Relaxed structures from a DFT study of these cases:
- Sn on Ga's site with added H near the interface of amorphous Al2O3 on amorphous InGa3Zn2O8
- Sn on Ga's site near the interface of amorphous Al2O3 on amorphous InGa3Zn2O8

They can include metastable forms and reference structures, such as a clean host or a free molecule. Learned potentials proposed many of the starting structures, and made any amorphous part.

A periodic cell (Al52Ga29HIn10O158SnZn20, charge +2), relaxed in r2SCAN:
271
Lattice="11 0 0 0 11 0 0 0 25.3497" pbc="T T T"
Ga 8.356 3.811 0.228
O 7.857 9.35 0.233
O 0.257 9.883 0.276
In 2.51 3.868 0.446
Zn 7.506 0.282 0.691
Zn 3.606 0.671 0.669
Ga 5.565 5.197 0.939
O 5.802 7.163 0.938
Ga 9.569 9.055 0.922
Ga 3.272 7.274 1.042
O 5.789 3.135 1.214
O 8.912 5.376 1.185
O 3.7 5.455 1.156
In 10.914 6.131 1.187
O 1.428 7.701 1.212
O 8.965 2.738 1.641
O 2.977 2.263 1.707
Zn 10.914 2.84 1.687
O 0.365 0.955 1.758
O 3.236 10.191 1.834
Zn 1.415 9.713 1.879
O 6.259 0.295 2.198
O 8.963 10.492 2.169
O 0.764 4.444 2.311
O 9.841 7.735 2.312
Ga 6.013 2.038 2.623
O 3.887 7.824 2.748
O 6.008 5.405 2.803
Zn 8.297 6.359 2.782
Ga 10.281 0.343 3.123
Ga 5.615 7.23 3.096
Zn 8.634 3.619 3.266
O 7.271 7.915 3.309
Ga 2.795 1.945 3.478
Ga 3.822 9.853 3.515
In 7.264 9.95 3.475
O 0.363 9.789 3.595
O 4.626 2.498 3.875
Zn 4.727 4.525 3.851
O 1.016 6.692 3.894
Ga 10.741 8.003 3.909
O 7.224 2.382 4.012
Ga 1.242 4.791 4.059
O 2.905 0.346 4.327
O 9.979 1.759 4.306
O 8.746 5.165 4.303
Zn 2.864 7.092 4.365
O 5.397 9.779 4.455
O 1.686 2.891 4.564
O 3.091 5.115 4.681
O 8.561 10.612 5.007
O 5.029 7.154 5.075
O 2.941 8.892 5.101
Zn 1.537 10.284 5.131
Ga 8.314 1.464 5.253
Ga 5.547 2.457 5.529
O 5.924 4.251 5.619
O 10.037 7.868 5.577
Zn 10.755 2.835 5.797
O 0.517 4.653 5.825
Ga 4.654 8.763 5.962
O 6.648 1.147 6.211
In 7.825 4.996 6.179
H 4.212 0.189 6.337
Zn 4.796 5.778 6.338
O 8.791 2.808 6.54
In 2.45 3.815 6.481
Zn 10.752 6.258 6.591
In 9.102 9.389 6.605
O 0.407 10.236 6.649
O 4.064 2.366 6.709
O 4.534 10.49 6.935
O 6.99 8.947 7.076
O 0.989 2.407 7.439
O 9.159 5.746 7.496
O 1.326 7.036 7.477
O 6.253 5.994 7.627
O 3.627 5.079 7.718
Sn 6.493 10.765 7.68
Zn 1.379 0.5 7.788
Ga 0.779 8.705 7.75
O 4.182 8.201 7.913
O 8.543 0.119 8.137
O 10.03 8.821 8.441
Ga 4.368 1.998 8.482
In 8.044 2.374 8.522
Zn 2.844 6.654 8.706
O 6.098 1.398 8.813
In 6.136 7.741 8.788
O 1.854 9.659 8.847
O 3.185 0.692 8.9
Ga 5.398 4.847 8.948
Ga 3.734 9.771 8.987
Ga 0.356 2.795 9.164
O 7.094 4.09 9.192
Zn 8.724 5.229 9.289
O 9.661 3.306 9.543
O 5.658 9.899 9.454
O 0.152 0.898 9.626
O 4.418 3.358 9.684
O 1.58 4.01 9.814
Ga 9.515 10.961 9.818
O 4.806 6.33 9.966
O 7.746 7.35 9.985
Ga 9.468 7.949 9.95
Zn 1.836 0.144 10.368
O 10.02 6.281 10.414
O 8.219 1.115 10.56
O 2.044 6.974 10.569
Zn 6.333 0.452 10.658
Ga 3.013 3.404 10.859
O 9.777 9.52 10.984
O 3.124 9.788 11.071
In 0.702 5.436 11.209
O 2.402 1.752 11.458
In 9.2 2.658 11.714
Zn 7.882 6.34 11.777
Ga 4.471 6.374 11.799
Ga 2.221 8.322 11.834
O 5.282 1.096 12.09
O 0.041 3.558 12.088
O 8.227 4.494 12.143
O 3.524 4.709 12.064
O 6.106 6.948 12.396
Zn 3.686 0.154 12.474
O 10.295 1.04 12.784
Ga 1.06 1.545 12.785
O 3.519 7.547 12.931
O 8.526 7.892 12.944
O 0.668 8.386 12.946
Ga 9.879 9.161 12.859
O 0.668 5.694 13.291
Ga 6.199 1.906 13.444
O 1.996 10.991 13.393
Ga 6.773 8.282 13.548
O 8.048 2.128 13.609
O 6.012 3.718 13.654
Zn 4.125 4.136 13.781
Al 7.853 4.13 13.834
O 6.582 10.084 13.752
Al 0.21 4.1 13.889
O 1.427 2.781 14.017
Al 0.741 7.124 14.26
O 9.741 10.053 14.454
Ga 9.457 0.961 14.586
O 9.557 4.039 14.582
O 7.528 5.651 14.775
Al 3.785 7.544 14.8
O 4.235 5.742 14.977
O 5.54 1.391 15.129
O 5.798 7.65 15.077
O 3.442 9.344 15.06
Al 2.061 10.486 15.089
O 2.137 6.865 15.244
O 10.372 7.321 15.315
Al 6.504 10.869 15.31
O 3.341 3.465 15.513
Al 5.906 5.824 15.613
Al 8.816 6.523 15.721
Al 1.547 2.534 15.801
O 0.878 4.332 15.785
Al 2.569 5.181 15.837
O 8.092 0.401 15.907
O 10.586 1.931 15.852
O 2.356 0.964 15.991
Al 10 9.024 15.975
O 0.752 9.667 16
O 8.308 8.243 16.072
Al 4.838 2.732 16.18
Al 9.851 3.579 16.371
O 5.872 4.16 16.463
O 5.797 9.828 16.513
Al 6.648 8.241 16.739
Al 4.13 9.385 16.717
O 8.163 2.897 16.95
O 9.059 5.207 16.92
O 4.116 7.671 16.996
O 6.75 6.402 17.17
Al 7.385 4.454 17.361
Al 8.054 1.236 17.478
O 2.659 5.329 17.584
O 2.989 10.223 17.638
O 4.399 1.975 17.665
O 1.652 2.595 17.732
Al 1.237 9.648 17.737
Al 2.782 1.045 17.9
Al 2.958 6.999 18.144
O 10.277 9.149 18.053
O 10.432 3.492 18.169
O 1.496 7.985 18.22
O 6.627 0.648 18.333
Al 1.313 4.354 18.359
O 9.462 0.836 18.473
Al 0.027 1.821 18.519
O 6.951 8.569 18.462
O 1.012 0.235 18.552
O 0.235 5.746 18.596
Al 9.57 5.081 18.943
Al 7.352 6.863 18.932
Al 10.861 7.458 18.943
O 7.609 4.81 19.081
O 9.103 6.894 19.065
Al 5.226 1.592 19.216
Al 9.546 10.259 19.329
Al 6.478 10.096 19.373
O 3.489 0.963 19.666
O 4.84 9.368 19.68
O 3.554 6.812 19.776
O 6.04 2.949 20.14
O 2.012 4.242 20.069
O 6.066 6.471 20.1
O 0.588 1.907 20.226
O 8.055 10.088 20.232
Al 1.105 0.156 20.457
Al 6.249 4.731 20.533
O 5.805 0.494 20.629
O 2.232 9.748 20.601
O 9.878 4.708 20.663
O 0.286 7.518 20.667
Al 5.005 7.849 20.661
O 10.556 10.323 20.741
Al 3.899 10.512 20.677
Al 3.04 5.512 20.832
Al 1.413 3.028 21.244
Al 6.65 1.852 21.487
O 4.473 4.655 21.451
Al 0.128 5.841 21.516
Al 1.832 8.15 21.532
O 6.33 8.578 21.684
O 1.875 6.243 21.928
O 3.69 8.132 21.927
Al 7.701 9.567 21.896
O 8.335 2.343 21.979
O 7.279 4.888 22.043
Al 8.976 4.219 22.148
O 1.107 0.409 22.26
O 2.787 2.445 22.26
O 0.49 3.957 22.387
O 4.019 10.912 22.499
Al 10.726 10.177 22.564
Al 4.214 3.405 22.687
O 9.2 9.051 22.704
O 9.868 6.024 22.757
O 7.197 0.075 22.88
O 5.707 2.47 22.861
Al 2.58 0.812 23.044
O 0.913 8.831 23.034
Al 8.528 1.336 23.455
Al 6.663 5.743 23.474
Al 9.319 7.465 23.525
Al 4.274 7.891 23.542
Al 5.473 10.755 23.545
O 5.1 6.389 23.663
O 10.04 0.469 23.865
O 9.331 3.763 23.954
Al 0.098 3.947 24.064
O 7.67 7.088 24.055
O 5.434 9.112 24.227
O 4.096 3.462 24.455
O 2.158 0.533 24.702
O 2.93 8.005 24.689
Al 5.762 2.576 24.77
O 6.697 4.528 24.835
Al 1.094 8.383 24.773
O 5.197 0.835 24.919
O 7.599 1.902 24.875
O 0.986 5.15 24.99
O 10.324 7.681 24.978
O 0.561 2.583 25.098
Al 6.66 8.148 25.093
Al 0.441 0.738 25.211

A periodic cell (Al52Ga29HIn10O158SnZn20, charge +2), relaxed in r2SCAN:
271
Lattice="11 0 0 0 11 0 0 0 25.3497" pbc="T T T"
Ga 8.374 3.84 0.232
O 0.262 9.911 0.243
O 7.828 9.352 0.273
In 2.513 3.901 0.44
Zn 7.35 0.271 0.583
Zn 3.622 0.692 0.658
Ga 5.561 5.198 0.945
Ga 9.579 9.087 0.905
O 5.83 7.166 0.977
Ga 3.252 7.311 1.047
O 5.79 3.144 1.212
O 8.912 5.413 1.199
O 3.699 5.496 1.154
In 10.918 6.156 1.206
O 1.418 7.735 1.217
O 9.005 2.776 1.63
O 3.003 2.289 1.682
Zn 10.941 2.852 1.67
O 3.263 10.14 1.737
O 0.411 0.965 1.751
Zn 1.402 9.811 1.852
O 9.028 10.525 2.132
O 6.277 0.303 2.214
O 0.79 4.455 2.294
O 9.826 7.774 2.327
Ga 6.049 2.061 2.629
O 5.987 5.393 2.82
Zn 8.319 6.397 2.813
O 3.9 7.859 2.766
Ga 10.314 0.378 3.126
Ga 5.613 7.203 3.085
Zn 8.669 3.659 3.258
O 7.237 7.929 3.372
In 7.383 9.943 3.366
Ga 2.802 1.97 3.451
Ga 3.728 9.79 3.458
O 0.386 9.815 3.59
O 4.64 2.47 3.878
Zn 4.729 4.501 3.886
O 1.012 6.69 3.865
Ga 10.768 8.033 3.91
O 7.276 2.426 3.962
Ga 1.246 4.778 4.054
O 2.863 0.318 4.186
O 9.989 1.767 4.322
O 8.737 5.195 4.319
Zn 2.851 7.077 4.376
O 5.383 9.898 4.438
O 1.705 2.899 4.553
O 3.09 5.127 4.683
H 5.376 10.762 4.888
O 8.562 10.609 4.973
O 4.995 7.226 5.106
O 2.9 8.904 5.073
Zn 1.538 10.357 5.148
Ga 8.279 1.462 5.219
Ga 5.466 2.447 5.583
O 5.904 4.236 5.62
O 10.073 7.904 5.583
Zn 10.709 2.844 5.835
O 0.493 4.654 5.804
O 6.549 1.032 6.046
Ga 4.481 8.718 6.112
In 7.81 4.971 6.199
Zn 4.799 5.797 6.358
O 8.719 2.785 6.532
In 2.411 3.849 6.515
Zn 10.739 6.267 6.586
In 9.13 9.421 6.614
O 4.011 2.429 6.731
O 0.423 10.266 6.659
O 4.562 10.372 7.009
O 7.105 8.902 7.146
O 0.955 2.421 7.436
O 9.17 5.712 7.493
O 1.307 7.044 7.472
O 6.266 5.967 7.632
Sn 6.466 10.716 7.633
O 3.608 5.096 7.725
Zn 1.429 0.526 7.786
Ga 0.793 8.722 7.757
O 4.156 8.057 7.945
O 8.543 0.142 8.084
Ga 4.372 1.991 8.465
O 10.061 8.901 8.496
In 8.056 2.338 8.552
O 6.103 1.374 8.743
Zn 2.821 6.644 8.735
In 6.165 7.719 8.816
O 1.938 9.64 8.807
Ga 3.807 9.818 8.769
O 3.172 0.722 8.905
Ga 5.425 4.827 8.971
Ga 0.37 2.764 9.193
O 7.122 4.071 9.198
Zn 8.751 5.215 9.3
O 5.672 9.858 9.471
O 0.177 0.861 9.619
O 9.674 3.28 9.557
O 4.446 3.341 9.684
O 1.6 3.983 9.816
Ga 9.537 10.909 9.767
O 4.867 6.3 9.995
O 7.789 7.296 9.992
Ga 9.501 7.934 9.968
Zn 1.865 0.092 10.366
O 10.091 6.267 10.368
O 8.232 1.071 10.534
Zn 6.337 0.401 10.64
O 2.083 6.948 10.6
Ga 3.038 3.377 10.859
O 9.772 9.506 11.004
In 0.735 5.413 11.222
O 3.078 9.793 11.152
O 2.406 1.742 11.463
In 9.198 2.631 11.713
Zn 7.865 6.325 11.792
Ga 4.465 6.367 11.807
Ga 2.224 8.318 11.859
O 5.292 1.081 12.073
O 0.04 3.546 12.09
O 8.238 4.484 12.147
O 3.523 4.694 12.066
O 6.103 6.948 12.411
Zn 3.682 0.147 12.48
O 10.297 1.043 12.801
Ga 1.066 1.544 12.788
Ga 9.879 9.148 12.871
O 3.516 7.523 12.954
O 8.529 7.874 12.963
O 0.663 8.37 12.964
O 0.673 5.681 13.305
O 1.99 0.014 13.428
Ga 6.195 1.9 13.428
O 8.045 2.123 13.607
Ga 6.774 8.279 13.554
O 6.01 3.712 13.655
Zn 4.123 4.134 13.786
Al 7.854 4.118 13.836
O 6.59 10.08 13.758
Al 0.203 4.089 13.888
O 1.42 2.781 14.03
Al 0.743 7.112 14.272
O 9.742 10.047 14.463
Ga 9.464 0.957 14.592
O 9.557 4.03 14.591
O 7.529 5.639 14.784
Al 3.784 7.538 14.809
O 4.236 5.737 14.991
O 5.54 1.39 15.123
O 5.801 7.647 15.086
O 3.438 9.34 15.07
Al 2.058 10.488 15.102
O 2.136 6.86 15.263
O 10.376 7.315 15.33
Al 6.507 10.872 15.31
O 3.339 3.461 15.52
Al 5.908 5.821 15.617
Al 8.817 6.521 15.723
Al 1.546 2.53 15.81
O 0.874 4.326 15.812
Al 2.571 5.175 15.846
O 8.094 0.405 15.911
O 10.588 1.926 15.872
O 2.359 0.963 16.014
Al 10.003 9.02 15.979
O 0.752 9.669 16.015
O 8.31 8.24 16.08
Al 4.842 2.729 16.177
Al 9.861 3.582 16.379
O 5.875 4.157 16.47
O 5.799 9.834 16.517
Al 6.646 8.242 16.737
Al 4.132 9.389 16.72
O 9.063 5.21 16.929
O 8.169 2.901 16.959
O 4.125 7.675 17.006
O 6.75 6.401 17.177
Al 7.388 4.456 17.364
Al 8.061 1.24 17.478
O 2.666 5.33 17.594
O 4.405 1.976 17.666
O 1.655 2.595 17.746
Al 1.243 9.649 17.747
O 2.997 10.223 17.655
Al 2.787 1.048 17.903
Al 2.963 7.002 18.146
O 10.281 9.148 18.066
O 10.435 3.496 18.181
O 1.501 7.987 18.229
O 6.633 0.657 18.338
Al 1.313 4.357 18.356
O 9.463 0.837 18.481
Al 0.03 1.824 18.52
O 6.953 8.575 18.461
O 1.014 0.236 18.562
O 0.24 5.751 18.605
Al 9.572 5.086 18.942
Al 7.356 6.87 18.929
Al 10.862 7.463 18.945
O 7.607 4.815 19.087
O 9.105 6.897 19.07
Al 5.23 1.601 19.216
Al 9.549 10.26 19.333
Al 6.486 10.105 19.366
O 3.496 0.971 19.672
O 4.853 9.379 19.694
O 3.564 6.822 19.779
O 6.033 2.966 20.142
O 2.019 4.25 20.069
O 6.078 6.489 20.111
O 0.588 1.913 20.233
O 8.055 10.082 20.237
Al 1.105 0.162 20.459
Al 6.256 4.747 20.53
O 5.816 0.508 20.636
O 2.236 9.755 20.608
O 9.877 4.719 20.667
O 0.285 7.528 20.67
Al 5.011 7.859 20.669
O 10.555 10.331 20.748
Al 3.901 10.52 20.676
Al 3.043 5.521 20.831
Al 1.416 3.039 21.24
Al 6.651 1.874 21.48
O 4.479 4.679 21.464
Al 0.132 5.851 21.512
Al 1.833 8.156 21.531
O 6.323 8.59 21.718
O 1.878 6.253 21.926
O 3.692 8.137 21.933
Al 7.704 9.573 21.902
O 8.334 2.359 21.975
O 7.279 4.9 22.049
Al 8.975 4.232 22.147
O 1.112 0.414 22.264
O 2.793 2.457 22.256
O 0.501 3.973 22.385
O 4.025 10.922 22.501
Al 10.728 10.185 22.565
Al 4.217 3.417 22.685
O 9.202 9.063 22.715
O 9.88 6.036 22.763
O 7.21 0.077 22.895
O 5.708 2.477 22.862
Al 2.585 0.826 23.034
O 0.912 8.836 23.033
Al 8.536 1.358 23.451
Al 6.669 5.756 23.479
Al 9.327 7.475 23.527
Al 4.274 7.905 23.547
Al 5.482 10.753 23.53
O 5.116 6.416 23.708
O 10.046 0.492 23.854
O 9.336 3.784 23.951
Al 0.102 3.979 24.058
O 7.679 7.097 24.062
O 5.429 9.124 24.247
O 4.106 3.477 24.455
O 2.175 0.564 24.695
O 2.924 8.015 24.686
Al 5.78 2.602 24.762
O 6.703 4.541 24.841
Al 1.094 8.4 24.771
O 5.254 0.829 24.932
O 7.606 1.934 24.864
O 0.983 5.181 24.992
O 10.319 7.704 24.987
O 0.571 2.607 25.082
Al 6.651 8.138 25.097
Al 0.449 0.765 25.185

A periodic cell (Al52Ga29HIn10O158SnZn20, charge +2), relaxed in r2SCAN:
271
Lattice="11 0 0 0 11 0 0 0 25.3497" pbc="T T T"
Ga 8.399 3.917 0.123
O 0.338 9.877 0.235
In 2.588 3.9 0.373
Zn 3.633 0.695 0.678
O 7.81 9.088 0.673
Ga 9.655 9.028 0.901
Zn 8.162 1.023 1.012
Ga 5.565 5.16 0.991
O 5.719 7.149 0.965
Ga 3.371 7.3 1.034
O 5.834 3.209 1.206
O 8.98 5.368 1.188
O 3.71 5.458 1.168
In 10.982 6.153 1.222
O 1.491 7.681 1.192
O 9.111 2.732 1.47
O 3.33 10.054 1.626
O 0.525 0.97 1.741
O 3.072 2.339 1.683
Zn 0.125 2.844 1.656
Zn 1.486 9.661 1.853
O 9.217 10.627 1.977
O 6.572 0.605 2.051
O 0.736 4.492 2.397
O 9.922 7.761 2.376
Ga 6.081 2.209 2.7
Zn 8.356 6.373 2.747
O 3.898 7.779 2.797
In 7.341 9.848 2.842
O 6.035 5.391 2.858
Ga 10.483 0.311 3.138
Zn 8.918 3.586 3.144
Ga 5.649 7.216 3.117
O 7.333 7.855 3.39
Ga 3.844 9.816 3.353
Ga 2.893 2.033 3.455
O 0.485 9.76 3.59
O 2.922 0.34 4.034
O 4.712 2.575 3.968
O 7.372 2.619 4.019
Ga 10.771 8.042 4.01
O 5.541 9.88 4.018
Zn 4.807 4.654 4.078
Ga 1.316 4.851 4.108
O 1.087 6.761 4.051
O 10.038 1.753 4.219
O 8.989 5.147 4.186
O 1.779 2.92 4.575
Zn 2.952 7.178 4.562
O 8.465 10.646 4.587
O 3.12 5.182 4.804
Ga 8.313 1.426 5.15
O 5.16 7.208 5.1
O 3.209 9.013 5.094
Zn 1.768 10.339 5.144
H 8.041 10.077 5.291
Ga 5.177 9.017 5.643
Ga 5.513 2.473 5.686
Zn 10.936 2.692 5.719
O 10.088 7.924 5.724
O 5.947 4.325 5.794
O 0.573 4.597 5.857
In 8.019 4.552 5.901
O 6.705 1.203 6.261
O 7.094 9.316 6.287
O 0.427 10.401 6.424
O 8.931 2.715 6.468
Zn 10.858 6.188 6.543
In 2.528 3.917 6.563
Zn 5.184 6.078 6.651
O 4.041 2.434 6.804
In 8.287 7.739 6.929
O 9.048 5.766 7.247
O 4.736 10.082 7.161
O 1.266 7.181 7.401
Ga 0.328 8.794 7.406
O 0.996 2.466 7.46
Zn 1.172 0.531 7.748
O 6.481 7.003 7.706
Sn 6.654 10.616 7.748
O 3.786 5.229 7.79
O 8.575 0.292 8.144
O 9.658 8.676 8.312
Ga 4.303 1.739 8.479
In 7.945 2.326 8.454
Ga 3.384 9.671 8.466
O 6.917 4.14 8.568
O 1.506 9.579 8.689
O 3.033 0.513 8.797
Zn 2.596 6.788 8.752
O 6.014 1.222 8.858
Ga 5.171 4.568 9.002
O 4.024 8.091 8.984
Ga 0.226 2.832 9.137
Zn 8.687 5.277 9.175
O 9.512 3.411 9.459
O 0.028 0.948 9.615
O 6.612 9.725 9.601
O 4.26 3.105 9.699
In 5.988 7.702 9.67
O 1.513 3.974 9.807
Ga 9.386 10.976 9.813
O 10.423 6.309 9.992
Ga 9.548 7.892 9.983
O 7.948 6.947 10.073
O 5.084 5.845 10.261
Zn 1.647 10.994 10.277
O 8.174 1.18 10.614
Zn 6.369 0.32 10.734
O 2.297 6.806 10.797
Ga 2.874 3.269 10.886
O 9.768 9.505 10.953
O 2.852 9.807 11.171
In 0.703 5.385 11.25
O 2.264 1.629 11.434
In 9.137 2.658 11.733
Ga 4.08 6.329 11.734
Zn 7.657 6.316 11.937
Ga 2.146 8.341 11.946
O 5.21 1.047 12.064
O 10.961 3.549 12.083
O 3.315 4.576 12.116
O 5.888 7.371 12.063
O 8.135 4.493 12.158
Zn 3.558 0.16 12.414
O 10.212 1.03 12.81
Ga 0.989 1.459 12.817
Ga 9.792 9.147 12.859
O 3.404 7.505 13.049
O 8.393 7.924 12.951
O 0.548 8.315 12.953
O 0.612 5.656 13.322
Ga 6.121 1.853 13.428
Ga 6.618 8.412 13.464
O 1.917 10.968 13.473
O 7.971 2.117 13.629
O 5.939 3.681 13.639
Zn 4.066 4.098 13.79
O 6.556 10.2 13.762
Al 0.153 4.056 13.893
Al 7.788 4.069 13.852
O 1.364 2.74 14.015
Al 0.689 7.083 14.29
O 9.702 10.037 14.455
Ga 9.411 0.949 14.602
O 9.502 3.994 14.58
O 7.472 5.638 14.732
Al 3.726 7.528 14.87
O 4.19 5.722 14.992
O 5.763 7.651 15.011
O 3.39 9.333 15.101
Al 2.021 10.478 15.143
O 5.498 1.407 15.155
O 2.07 6.839 15.302
O 10.315 7.306 15.323
Al 6.473 10.91 15.352
O 3.285 3.446 15.529
Al 5.867 5.821 15.599
Al 8.747 6.526 15.713
Al 1.5 2.51 15.809
O 0.823 4.3 15.796
Al 2.52 5.152 15.845
O 8.077 0.394 15.936
O 10.552 1.911 15.871
O 2.327 0.957 16.036
Al 9.964 9.015 15.969
O 0.701 9.665 16.037
O 8.278 8.254 16.079
Al 4.797 2.738 16.195
Al 9.83 3.572 16.375
O 5.846 4.162 16.462
O 5.76 9.822 16.505
Al 6.622 8.249 16.719
Al 4.098 9.388 16.74
O 9.021 5.201 16.895
O 8.138 2.889 16.958
O 4.099 7.658 16.972
O 6.731 6.414 17.135
Al 7.363 4.442 17.357
Al 8.049 1.235 17.5
O 2.644 5.313 17.588
O 4.371 1.981 17.683
O 2.96 10.215 17.671
O 1.619 2.593 17.754
Al 1.201 9.645 17.771
Al 2.757 1.044 17.924
Al 2.938 6.987 18.131
O 10.27 9.146 18.102
O 10.396 3.49 18.18
O 1.483 7.975 18.215
O 6.608 0.64 18.322
Al 1.299 4.349 18.367
O 6.936 8.575 18.445
O 9.444 0.84 18.51
Al 0.007 1.829 18.547
O 0.989 0.24 18.58
O 0.221 5.74 18.589
Al 9.557 5.077 18.941
Al 7.346 6.875 18.91
Al 10.848 7.454 18.942
O 7.598 4.817 19.069
O 9.092 6.887 19.055
Al 5.214 1.589 19.22
Al 6.481 10.1 19.373
Al 9.548 10.262 19.362
O 3.484 0.957 19.688
O 4.846 9.377 19.678
O 3.558 6.825 19.755
O 6.04 2.961 20.114
O 2.029 4.251 20.06
O 6.065 6.482 20.077
O 8.05 10.066 20.244
O 0.588 1.923 20.251
Al 1.103 0.169 20.48
Al 6.247 4.745 20.515
O 5.827 0.505 20.624
Al 5.011 7.854 20.649
O 2.221 9.752 20.599
O 9.89 4.707 20.66
O 0.285 7.522 20.659
Al 3.896 10.495 20.69
Al 3.051 5.528 20.816
O 10.547 10.349 20.781
Al 1.451 3.039 21.24
O 4.489 4.677 21.422
Al 6.664 1.873 21.456
Al 0.147 5.847 21.511
Al 1.836 8.156 21.521
O 6.334 8.562 21.693
O 8.353 2.349 21.947
O 1.896 6.269 21.911
O 3.7 8.164 21.907
Al 7.697 9.561 21.914
O 7.285 4.913 22.025
Al 8.97 4.232 22.121
O 2.829 2.45 22.249
O 1.135 0.414 22.284
O 0.569 4.011 22.375
O 4.058 10.897 22.502
Al 10.743 10.184 22.591
Al 4.253 3.422 22.652
O 9.884 6.061 22.735
O 9.2 9.077 22.749
O 5.744 2.501 22.829
O 7.218 0.076 22.895
Al 2.631 0.819 23.037
O 0.923 8.823 23.026
Al 8.529 1.328 23.416
Al 6.677 5.792 23.45
Al 9.344 7.478 23.533
Al 4.321 7.95 23.515
O 5.124 6.441 23.63
Al 5.506 10.789 23.594
O 10.046 0.487 23.887
O 9.392 3.821 23.895
Al 0.15 3.968 24.04
O 7.69 7.121 24.068
O 5.497 9.137 24.257
O 4.162 3.541 24.411
O 2.212 0.563 24.69
O 2.979 8.013 24.667
O 7.635 2.045 24.786
Al 5.791 2.609 24.75
O 6.728 4.607 24.825
Al 1.162 8.375 24.756
O 5.157 0.926 24.874
O 1.012 5.154 25.01
O 10.359 7.68 24.987
O 0.617 2.592 25.056
Al 0.511 0.735 25.197
Al 6.656 8.112 25.155
